Relaxed structures: CaZr0.75Hf0.25O3/PbZr0.75Ti0.25O3 on CaZrO3(001)

Each layer is strained to the substrate's lattice, and an alloy is one ordered cell. In a superlattice, the layers' middles were held while the interfaces relaxed.

Bulk CaZr0.75Hf0.25O3, strained in its (001) plane, started from a⁻a⁻c⁺ tilts (CaZr0.75Hf0.25O3), relaxed in r2SCAN:
{"group": "P-1", "cell": {"a": 5.671, "b": 5.671, "c": 8.001, "alpha": 90.01, "beta": 90.04, "gamma": 90.0}, "sites": [["Ca", "2i", 0.0459, 0.4893, 0.2509], ["Ca", "2i", 0.4545, 0.9895, 0.7492], ["Hf", "1h", 0.5, 0.5, 0.5], ["O", "2i", 0.0401, 0.1061, 0.7499], ["O", "2i", 0.1988, 0.6985, 0.9439], ["O", "2i", 0.2016, 0.6993, 0.5555], ["O", "2i", 0.3001, 0.2017, 0.4444], ["O", "2i", 0.3013, 0.1985, 0.0564], ["O", "2i", 0.4608, 0.6051, 0.2512], ["Zr", "1a", 0, 0, 0], ["Zr", "1b", 0, 0, 0.5], ["Zr", "1e", 0.5, 0.5, 0]]}

Bulk CaZr0.75Hf0.25O3, strained in its (001) plane, started from a⁻a⁻c⁻ tilts (CaZr0.75Hf0.25O3), relaxed in r2SCAN:
{"group": "P-1", "cell": {"a": 5.671, "b": 5.671, "c": 8.086, "alpha": 90.54, "beta": 90.58, "gamma": 90.0}, "sites": [["Ca", "2i", 0.0122, 0.5121, 0.2638], ["Ca", "2i", 0.4879, 0.9876, 0.2377], ["Hf", "1h", 0.5, 0.5, 0.5], ["O", "2i", 0.0645, 0.9354, 0.2502], ["O", "2i", 0.1861, 0.3157, 0.5004], ["O", "2i", 0.1905, 0.6905, 0.9423], ["O", "2i", 0.3084, 0.8062, 0.5573], ["O", "2i", 0.3173, 0.1828, 0.9999], ["O", "2i", 0.4365, 0.5634, 0.2511], ["Zr", "1a", 0, 0, 0], ["Zr", "1b", 0, 0, 0.5], ["Zr", "1e", 0.5, 0.5, 0]]}

A superlattice of the two layers (11 Ca, 3 Hf, 72 O, 13 Pb, 3 Ti and 18 Zr atoms), relaxed in r2SCAN:
120
Lattice="5.671 0 0 0 5.671 0 -0.1853 -0.0379 49.0713" pbc="T T T"
Zr 2.836 2.799 0.02
Zr 0.046 5.646 0.043
O 4.022 1.196 0.444
O 4.525 4.029 0.411
O 0.6 0.225 2.018
Ca 5.643 2.583 1.971
O 2.289 3.053 2.013
Ca 2.903 5.408 1.978
O 3.968 1.131 3.561
O 4.553 3.959 3.554
Zr 0.003 0.003 4.014
Hf 2.859 2.837 4.008
O 1.711 4.519 4.448
O 1.164 1.695 4.45
Ca 2.776 0.265 5.99
O 3.447 2.616 5.995
Ca 0.075 3.098 5.989
O 5.07 5.444 6.003
O 1.128 1.715 7.55
O 1.712 4.55 7.552
Zr 0.002 0.006 8.001
Zr 2.837 2.842 8.001
O 3.963 1.134 8.449
O 4.547 3.969 8.452
O 0.604 0.235 10.002
Ca 5.614 2.585 10.007
O 2.242 3.066 10.01
Ca 2.898 5.418 10.008
O 3.969 1.152 11.557
O 4.53 3.978 11.556
Zr 0.003 0.009 12.001
Hf 2.838 2.845 12.001
O 1.147 1.711 12.446
O 1.708 4.538 12.445
Ca 2.779 0.271 13.994
O 3.435 2.624 13.991
Ca 0.063 3.105 13.995
O 5.073 5.455 14
O 1.127 1.714 15.529
O 1.704 4.554 15.556
Zr -0.008 0.02 15.994
Zr 2.831 2.842 15.995
O 3.95 1.133 16.44
O 4.537 3.978 16.459
O 0.59 0.26 17.993
Ca 5.59 2.617 18.039
O 2.224 3.052 17.995
Ca 2.877 5.402 17.995
O 3.941 1.185 19.528
O 4.443 4.036 19.565
Zr -0.024 0.029 19.963
Hf 2.784 2.821 19.985
O 1.641 4.529 20.313
O 1.029 1.793 20.401
Pb 2.78 0.119 22.039
O 3.325 2.816 22.026
O 5.242 5.48 22.035
Ca 0.007 3.108 22.088
O 1.085 1.734 23.745
O 1.63 4.492 23.777
Zr -0.038 0.062 24.072
Zr 2.836 2.87 24.075
O 4.579 3.908 24.293
O 3.886 1.085 24.368
O 2.572 2.787 26.245
Pb -0.05 2.993 26.233
O 0.236 5.526 26.17
Pb 2.823 0.174 26.321
O 4.161 1.39 28.038
O 4.236 4.12 28.145
Zr -0.016 0.034 28.248
Ti 2.77 2.874 28.221
O 1.486 1.394 28.371
O 1.449 4.164 28.455
Pb 2.832 0.133 30.263
O 5.392 0.051 30.328
O 3.033 2.652 30.287
Pb 5.509 2.904 30.308
O 1.696 4.593 32.203
Zr -0.068 -0.004 32.413
O 0.99 1.776 32.425
Zr 2.768 2.832 32.413
O 4.545 3.887 32.401
O 3.839 1.07 32.623
Pb -0.004 2.864 34.525
O 0.104 5.463 34.499
O 2.569 3.012 34.553
Pb 2.723 5.614 34.589
O 4.212 1.558 36.366
Zr -0.097 -0.012 36.578
O 1.487 1.334 36.56
Ti 2.738 2.823 36.578
O 3.989 4.312 36.595
O 1.265 4.088 36.79
Pb 2.754 0.032 38.566
O 2.908 2.634 38.603
Pb 5.48 2.782 38.63
O 5.372 0.183 38.656
O 1.631 4.589 40.576
Zr -0.132 -0.029 40.741
O 0.896 1.794 40.669
Zr 2.7 2.789 40.739
O 4.446 3.907 40.784
O 3.768 1.058 40.924
O 0.112 0.081 42.833
Pb -0.04 2.666 42.857
O 2.429 2.938 42.873
Pb 2.643 5.467 42.881
O 4.001 1.455 44.725
O 4.048 4.209 44.75
Ti 2.709 2.764 44.926
Zr 5.492 5.608 44.919
O 1.205 1.583 45.054
O 1.371 4.314 45.079
Pb -0.115 2.656 46.895
O 2.898 2.911 46.92
Pb 2.652 5.436 46.872
O 5.267 0.131 46.996
O 0.875 1.789 48.848
O 1.624 4.606 48.834
